Relaxed structures from a DFT study of a free-standing (011) film of 3 cation layers cut from polar orthorhombic (Pca21) Hf0.5Zr0.5O2; polar axis c, Hf and Zr in alternate planes, bare, faces named by its polarization as cut

They can include metastable forms, forms that only their symmetry keeps from distorting, and reference structures, such as a clean host or a free molecule. Many lattices were held, and may come from another functional. Learned potentials proposed many of the starting structures, and made any amorphous part.

A film (3 Hf, 12 O and 3 Zr atoms), relaxed in r2SCAN+rVV10:
18
Lattice="5.2481 0 0 0.0182 7.1418 0 0 0 19.1" pbc="T T F"
O 0.473 5.646 7.008
O 4.071 1.838 7.299
O 1.322 2.114 7.267
Zr 0.069 3.774 7.64
Hf 0.18 0.34 7.807
O 3.596 4.154 8.542
Hf 2.744 2.232 8.773
O 4.211 6.75 9.145
O 1.217 3.715 9.346
O 1.541 0.478 9.35
O 4.432 2.045 9.948
Zr 2.7 5.649 10.22
Zr 5.152 0.382 11.061
Hf 0.018 3.578 11.087
O 0.804 5.584 11.161
O 3.417 4.171 11.304
O 3.411 6.907 11.592
O 0.557 2.001 12.092

A film (3 Hf, 12 O and 3 Zr atoms), relaxed in r2SCAN+rVV10:
18
Lattice="5.2481 0 0 0.0182 7.1418 0 0 0 19.1" pbc="T T F"
O 2.09 3.745 7.006
O 1.207 0.152 7.308
O 3.711 0.389 7.281
Zr 2.478 5.615 7.654
Hf 2.364 1.916 7.813
O 4.196 5.22 8.547
Zr 5.013 0.036 8.794
O 3.64 2.633 9.119
O 1.308 5.609 9.345
O 1.002 1.862 9.35
O 3.231 0.207 9.875
Hf 5.113 3.758 10.18
Zr 2.624 1.889 11.054
Hf 2.519 5.812 11.085
O 1.724 3.814 11.175
O 4.377 5.253 11.252
O 4.387 2.506 11.558
O 2.001 0.264 12.094

A film (3 Hf, 12 O and 3 Zr atoms), relaxed in r2SCAN+rVV10:
18
Lattice="5.2481 0 0 0.0182 7.1418 0 0 0 19.2" pbc="T T F"
O 4.546 5.198 6.992
O 1.672 2.3 7.437
O 4.371 1.515 7.844
Zr 0.209 3.573 7.896
Hf 5.188 6.736 8.01
O 1.398 5.298 8.302
Hf 2.747 1.822 9.066
O 3.888 3.676 9.347
O 3.941 6.566 9.551
O 1.267 0.369 9.673
O 1.268 3.252 9.847
Zr 2.4 5.156 10.147
O 3.76 1.66 10.891
Zr 5.226 0.233 11.237
Hf 4.942 3.391 11.247
O 0.757 5.392 11.371
O 3.476 4.638 11.758
O 0.6 1.802 12.208
